Relaxed structures from a DFT study of interstitial H in amorphous In-Ga-Zn oxide (In:Ga:Zn = 1:3:2)

They can include metastable forms and reference structures, such as a clean host or a free molecule. Learned potentials proposed many of the starting structures, and made any amorphous part.

A periodic cell (Ga36HIn12O96Zn24, charge -1), relaxed in HSE06:
169
Lattice="12.808 0 0 0 12.808 0 0 0 12.808" pbc="T T T"
Ga 4.894 7.869 0.001
O 0.511 2.868 0.244
Ga 4.767 4.812 0.312
Ga 1.813 7.835 0.266
O 1.565 9.663 0.266
O 10.458 1.66 0.524
O 7.859 12.658 0.548
In 1.53 0.975 0.814
O 10.343 7.757 0.773
O 4.778 9.548 0.784
Ga 8.139 10.897 0.856
O 9.784 4.462 0.962
O 5.144 0.311 1.149
O 7.678 2.446 1.175
O 5.123 6.446 1.181
O 12.07 10.622 1.422
O 2.639 11.999 1.402
O 5.291 3.557 1.514
In 10.951 12.449 1.457
Ga 6.83 0.873 1.655
O 7.946 7.091 1.689
Ga 9.943 2.832 1.906
Zn 9.621 6.136 1.907
Ga 0.467 3.554 2.033
O 2.351 7.607 2.021
O 9.516 10.886 2.094
O 0.09 0.247 2.226
O 2.059 2.562 2.196
Zn 0.974 11.18 2.16
In 10.866 9.165 2.275
O 7.072 10.393 2.278
Ga 6.415 6.705 2.529
Ga 4.055 12.417 2.482
Ga 5.4 9.643 2.581
O 11.664 3.011 2.824
O 0.68 5.155 2.832
In 3.895 3.024 2.933
Zn 6.999 3.46 2.91
O 12.32 7.889 2.959
O 10.171 0.718 3.115
Zn 2.421 5.966 3.147
Ga 1.251 8.382 3.277
O 6.985 0.766 3.469
O 8.896 2.983 3.478
O 5.744 8.093 3.478
O 4.492 10.956 3.466
O 3.798 0.971 3.706
O 3.868 4.945 3.741
O 1.312 10.125 3.733
Ga 8.335 10.474 3.719
O 6.889 5.422 3.834
O 10.037 5.825 3.771
O 9.589 9.114 3.932
In 12.125 1.089 3.999
Ga 8.684 1.081 4.183
O 5.574 3.031 4.319
In 12.229 6.2 4.251
Zn 10.512 3.765 4.595
O 1.596 7.153 4.63
O 1.059 1.865 4.929
Ga 8.49 5.723 4.865
O 8.764 11.965 4.936
O 12.096 11.955 4.934
Zn 5.517 1.188 4.979
Ga 5.188 4.795 5.07
O 7.137 10.003 5.135
Ga 2.578 0.977 5.197
Ga 0.787 10.995 5.286
Zn 6.127 8.39 5.545
O 4.206 8.893 5.546
O 2.337 11.98 5.458
O 11.18 2.13 5.575
Ga 9.766 8.408 5.599
O 12.015 4.72 5.705
O 11.432 7.655 5.669
In 4.122 10.878 5.669
O 8.28 7.304 5.854
Zn 10.531 11.597 5.942
O 8.389 1.559 6.008
O 9.166 4.454 5.989
O 5.668 12.318 5.981
Ga 7.315 11.537 6.14
Zn 0.285 3.141 6.177
In 2.94 7.411 6.251
O 3.867 1.431 6.405
O 6.43 4.576 6.43
O 4.24 5.803 6.406
Zn 7.746 3.269 6.734
O 0.568 9.916 6.724
O 9.92 9.899 6.706
Ga 10.047 1.623 6.898
Ga 12.557 8.273 6.925
O 1.785 3.747 7.305
Zn 10.646 4.914 7.316
O 1.089 7.099 7.34
O 6.364 7.938 7.514
O 10.514 12.801 7.562
Ga 4.064 0.257 7.82
H 12.524 2.061 7.831
O 3.767 11.258 7.849
O 9.838 6.573 7.94
Ga 8.034 7.152 7.924
O 7.684 11.316 7.932
Zn 0.97 5.309 8.05
In 5.386 5.103 8.116
O 3.371 8.226 8.14
O 9.871 2.921 8.203
Ga 9.132 10.268 8.324
O 11.896 8.706 8.595
Ga 2.499 2.796 8.659
O 7.072 3.053 8.704
O 12.05 4.659 8.723
Zn 0.28 10.348 8.717
O 2.653 0.966 8.836
Ga 5.036 8.005 8.784
O 5.469 0.635 8.914
O 4.234 3.48 9.01
O 7.264 5.878 9.043
O 8.827 8.621 9.112
Ga 12.215 2.876 9.195
Ga 10.507 7.682 9.223
Zn 1.757 7.857 9.206
O 0.048 12.116 9.342
Ga 11.132 12.733 9.317
Ga 5.596 2.344 9.549
Ga 8.651 2.574 9.523
Ga 3.468 10.359 9.459
Zn 7.036 12.398 9.462
O 4.85 6.38 9.734
O 10.073 11.144 9.667
O 1.775 9.697 9.761
O 1.517 6.047 9.876
O 5.024 9.455 9.892
O 8.543 0.78 9.985
O 1.181 2.864 10.055
O 11.322 1.554 10.248
In 1.639 0.189 10.492
Zn 12.578 5.576 10.671
O 11.055 6.881 10.732
Zn 3.223 5.973 10.795
Ga 6.847 6.15 10.823
O 3.361 11.581 11.015
Zn 6.437 9.825 11.164
O 6.362 11.712 11.168
O 5.852 1.945 11.315
O 8.721 3.146 11.297
O 11.364 4.211 11.349
Ga 10.023 10.503 11.395
O 8.567 6.113 11.616
O 11.544 9.532 11.584
O 6.441 7.856 11.737
In 4.802 0.225 11.786
Zn 2.098 3.2 11.801
O 6.06 4.801 11.796
Ga 9.694 4.689 11.913
In 9.009 0.934 11.985
O 2.876 1.342 11.951
Zn 11.743 2.434 12.037
O 3.303 7.583 11.989
Ga 11.595 7.797 12.22
O 8.451 9.781 12.194
O 0.519 12.578 12.179
O 3.176 4.686 12.262
Zn 0.096 10.704 12.336
O 10.256 12.056 12.287
Zn 6.939 3.188 12.363
O 0.36 6.953 12.458
Zn 8.376 7.737 12.731
Zn 3.184 10.591 12.773

A periodic cell (Ga36HIn12O96Zn24, charge -1), relaxed in r2SCAN:
169
Lattice="12.808 0 0 0 12.808 0 0 0 12.808" pbc="T T T"
Zn 3.271 10.557 0.026
O 0.48 2.821 0.185
O 1.531 9.764 0.222
Ga 4.768 4.784 0.295
Ga 1.843 7.937 0.25
O 10.468 1.646 0.529
O 7.96 0.01 0.584
Ga 7.595 10.992 0.624
O 10.31 7.794 0.706
O 9.983 4.523 0.82
In 1.646 1.012 0.911
O 4.547 9.357 0.964
O 5.093 6.422 1.144
O 7.775 2.607 1.187
O 5.127 0.531 1.331
O 12.017 10.706 1.409
O 2.704 12.017 1.424
O 5.327 3.573 1.533
In 10.743 12.414 1.478
O 7.907 7.082 1.613
Ga 6.873 1.036 1.652
Ga 9.975 2.922 1.813
Zn 9.606 6.169 1.763
Ga 0.457 3.6 1.948
O 9.319 10.857 1.914
O 2.346 7.658 2
O 0.111 0.282 2.208
O 2.09 2.67 2.167
In 10.776 9.221 2.194
O 6.894 10.41 2.24
Zn 0.933 11.245 2.178
Ga 6.389 6.686 2.485
Ga 4.091 12.443 2.583
O 0.696 5.235 2.674
Ga 5.288 9.575 2.665
O 11.687 3.038 2.791
O 12.325 8.013 2.873
In 3.929 3.055 2.971
Zn 7.053 3.527 2.952
Zn 2.447 5.998 3.092
O 10.242 0.69 3.187
Ga 1.262 8.452 3.259
O 8.979 3.013 3.429
O 7.002 0.857 3.465
O 5.725 8.018 3.52
Ga 8.276 10.482 3.544
O 4.43 10.945 3.542
O 10.055 5.934 3.618
O 1.352 10.195 3.733
O 3.781 1.015 3.788
O 3.892 5.003 3.769
O 6.928 5.433 3.806
O 9.544 9.139 3.868
In 12.184 1.114 4.006
Ga 8.714 1.087 4.14
In 12.219 6.283 4.096
O 5.608 3.068 4.363
Zn 10.594 3.774 4.494
O 1.586 7.181 4.591
Ga 8.557 5.819 4.744
O 8.759 11.955 4.809
O 12.115 11.978 4.949
Zn 5.533 1.231 5.025
O 1.099 1.924 4.952
O 7.092 9.993 5.011
Ga 5.216 4.815 5.125
Ga 2.598 1.02 5.301
Ga 0.797 11.01 5.316
O 12.048 4.8 5.527
Zn 6.135 8.375 5.536
Ga 9.788 8.48 5.541
O 4.194 8.85 5.545
O 11.274 2.203 5.649
O 11.437 7.681 5.605
O 2.328 12.021 5.556
In 4.089 10.846 5.714
O 9.24 4.517 5.818
O 8.334 7.333 5.841
O 8.419 1.562 5.941
Zn 10.493 11.633 5.873
Ga 7.302 11.541 5.967
O 5.647 12.335 5.979
Zn 0.281 3.266 6.133
In 2.944 7.323 6.234
O 3.919 1.463 6.501
O 6.522 4.6 6.453
O 4.255 5.713 6.494
Zn 7.872 3.328 6.582
O 0.629 9.87 6.722
O 9.993 9.928 6.673
Ga 10.047 1.654 6.884
Ga 12.584 8.23 6.877
Zn 10.663 4.914 7.149
O 1.815 3.688 7.279
O 1.067 6.997 7.334
O 10.619 0.054 7.522
O 6.392 7.947 7.487
O 7.815 11.42 7.698
Ga 4.096 0.219 7.866
Ga 8.067 7.122 7.875
O 3.792 11.217 7.88
O 9.888 6.474 7.958
O 9.515 2.984 8.056
Zn 0.932 5.217 8.069
O 3.358 8.166 8.126
O 12.09 4.122 8.226
In 5.473 4.918 8.214
Ga 9.118 10.271 8.269
O 11.947 8.649 8.571
Ga 2.444 2.742 8.668
Ga 5.043 7.942 8.743
Zn 0.271 10.301 8.718
O 2.62 0.912 8.814
O 6.771 3.122 8.851
O 7.319 5.876 9.043
O 8.87 8.591 9.01
O 5.426 0.502 9.121
O 4.111 3.412 9.203
Ga 10.534 7.654 9.191
Zn 1.742 7.803 9.17
Zn 7.112 12.348 9.271
Ga 11.172 12.688 9.278
O 0.086 12.068 9.388
Ga 8.427 2.639 9.467
Ga 3.448 10.293 9.475
O 10.098 11.14 9.596
O 4.872 6.324 9.714
Ga 5.443 2.247 9.768
Ga 12.095 3.15 9.75
O 1.756 9.633 9.768
O 8.419 0.842 9.93
O 1.5 5.971 9.866
O 4.99 9.385 9.891
O 1.137 2.807 10.093
H 7.449 10.941 10.057
O 11.29 1.518 10.234
In 1.72 0.122 10.508
O 11.108 6.896 10.732
Zn 3.262 5.94 10.759
Ga 6.876 6.157 10.82
Zn 12.772 5.755 11.007
Zn 6.497 9.916 10.96
O 3.368 11.544 11.028
O 11.499 4.266 11.119
O 8.765 3.199 11.226
Ga 9.954 10.576 11.372
O 5.914 1.83 11.49
O 11.527 9.635 11.547
O 8.608 6.125 11.6
O 6.049 4.771 11.745
O 6.444 7.845 11.704
Zn 2.103 3.175 11.803
Ga 9.797 4.723 11.78
In 9.037 1.022 11.898
O 3.28 7.577 11.932
In 4.799 0.144 12.027
O 2.917 1.32 11.973
Zn 12.02 1.574 12.133
O 10.357 12.178 12.133
O 3.163 4.67 12.246
Ga 11.565 7.922 12.185
O 8.445 9.812 12.162
O 0.446 12.758 12.182
O 6.015 11.237 12.32
Zn 6.999 3.248 12.369
Zn 0.037 10.822 12.351
O 0.345 7.055 12.476
Zn 8.339 7.823 12.68
Ga 4.894 7.861 12.761

A periodic cell (Ga36HIn12O96Zn24, charge -1), relaxed in HSE06:
169
Lattice="12.808 0 0 0 12.808 0 0 0 12.808" pbc="T T T"
Zn 3.261 10.547 0.03
O 0.473 2.81 0.194
O 1.528 9.756 0.216
Ga 4.762 4.792 0.293
Ga 1.836 7.932 0.252
O 10.461 1.64 0.539
O 7.955 0.006 0.592
Ga 7.587 10.994 0.619
O 10.314 7.803 0.716
O 9.983 4.516 0.83
In 1.634 1.006 0.912
O 4.558 9.357 0.958
O 7.739 2.602 1.187
O 5.103 6.419 1.15
O 5.128 0.512 1.332
O 12.012 10.709 1.423
O 2.697 12.021 1.425
O 5.297 3.573 1.522
In 10.736 12.407 1.49
O 7.908 7.075 1.617
Ga 6.867 1.028 1.656
Ga 10.001 2.921 1.82
Zn 9.609 6.168 1.764
O 9.327 10.853 1.918
Ga 0.461 3.59 1.955
O 2.326 7.65 2
O 0.109 0.285 2.209
O 2.091 2.66 2.159
In 10.782 9.221 2.199
O 6.905 10.406 2.236
Zn 0.928 11.253 2.189
Ga 6.395 6.686 2.493
Ga 4.082 12.439 2.58
O 0.683 5.223 2.685
Ga 5.298 9.579 2.657
O 11.695 3.027 2.796
O 12.318 8.01 2.892
In 3.922 3.052 2.96
Zn 7.053 3.521 2.954
Zn 2.432 5.992 3.106
O 10.252 0.681 3.194
Ga 1.256 8.444 3.262
O 8.989 3.003 3.415
O 7.011 0.862 3.464
O 5.726 8.023 3.512
Ga 8.288 10.479 3.54
O 4.434 10.944 3.531
O 10.058 5.927 3.619
O 1.337 10.185 3.729
O 3.773 1.014 3.776
O 3.866 4.976 3.784
O 6.936 5.432 3.81
O 9.565 9.149 3.871
In 12.185 1.108 4.008
Ga 8.722 1.086 4.135
In 12.211 6.28 4.097
O 5.594 3.061 4.342
Zn 10.589 3.764 4.505
O 1.597 7.188 4.594
Ga 8.564 5.823 4.742
O 8.763 11.952 4.801
O 1.098 1.908 4.944
Zn 5.527 1.222 5.011
O 7.114 9.987 5.006
O 12.127 11.984 4.955
Ga 5.193 4.789 5.132
Ga 2.595 1.006 5.286
Ga 0.801 11.008 5.309
O 12.046 4.801 5.521
Zn 6.131 8.389 5.533
Ga 9.796 8.484 5.542
O 4.195 8.871 5.546
O 2.335 12.008 5.538
O 11.44 7.676 5.612
O 11.283 2.201 5.651
In 4.099 10.858 5.709
O 9.234 4.522 5.822
O 8.353 7.331 5.841
O 8.441 1.563 5.929
Zn 10.499 11.636 5.87
O 5.659 12.319 5.949
Ga 7.313 11.535 5.956
Zn 0.292 3.267 6.114
In 2.96 7.335 6.227
O 3.908 1.436 6.49
O 6.472 4.523 6.468
O 4.268 5.738 6.482
Zn 7.89 3.327 6.608
O 0.622 9.873 6.711
O 9.999 9.932 6.672
Ga 10.055 1.654 6.882
Ga 12.596 8.23 6.869
Zn 10.668 4.935 7.142
O 1.8 3.683 7.288
O 1.083 7.002 7.317
O 10.633 0.062 7.523
O 6.396 7.949 7.482
O 7.831 11.429 7.685
Ga 4.074 0.228 7.877
Ga 8.07 7.143 7.883
O 3.786 11.231 7.875
O 9.879 6.482 7.966
O 9.495 2.96 8.062
Zn 0.928 5.224 8.07
O 3.368 8.182 8.108
O 12.076 4.144 8.241
In 5.471 4.92 8.219
Ga 9.132 10.289 8.268
O 11.959 8.648 8.558
Ga 2.436 2.752 8.681
Ga 5.045 7.934 8.732
Zn 0.289 10.307 8.701
O 2.616 0.924 8.84
O 6.782 3.146 8.901
O 7.298 5.91 9.049
O 8.885 8.608 8.998
O 5.437 0.516 9.083
Zn 1.752 7.811 9.145
O 4.116 3.403 9.179
Ga 10.541 7.668 9.178
Zn 7.117 12.354 9.255
Ga 11.196 12.696 9.272
O 0.103 12.072 9.386
Ga 8.43 2.627 9.488
Ga 3.46 10.291 9.46
O 10.107 11.159 9.601
O 4.843 6.319 9.685
Ga 5.441 2.244 9.756
Ga 12.1 3.169 9.759
O 1.772 9.641 9.75
O 1.49 5.993 9.862
O 4.997 9.382 9.873
O 8.405 0.842 9.968
H 7.466 10.928 10.037
O 1.139 2.852 10.096
O 11.313 1.526 10.225
In 1.732 0.098 10.519
O 11.105 6.928 10.724
Zn 3.25 5.941 10.759
Ga 6.894 6.153 10.833
Zn 12.758 5.784 11.001
Zn 6.491 9.921 10.956
O 3.378 11.545 11.026
O 11.489 4.284 11.118
O 8.765 3.184 11.246
Ga 9.948 10.593 11.374
O 5.875 1.823 11.482
O 8.619 6.115 11.609
O 11.51 9.647 11.561
O 6.439 7.834 11.707
Zn 2.1 3.163 11.82
Ga 9.792 4.704 11.797
O 6.051 4.783 11.754
In 9.03 1.016 11.922
O 3.281 7.567 11.949
In 4.79 0.143 12.041
O 2.903 1.302 11.985
Zn 12.014 1.557 12.136
O 3.167 4.664 12.237
Ga 11.553 7.933 12.185
O 8.446 9.821 12.165
O 10.35 12.185 12.151
O 0.45 12.751 12.178
O 6.017 11.25 12.311
Zn 6.97 3.231 12.361
Zn 0.029 10.816 12.367
O 0.331 7.07 12.479
Zn 8.338 7.822 12.687
Ga 4.895 7.852 12.769
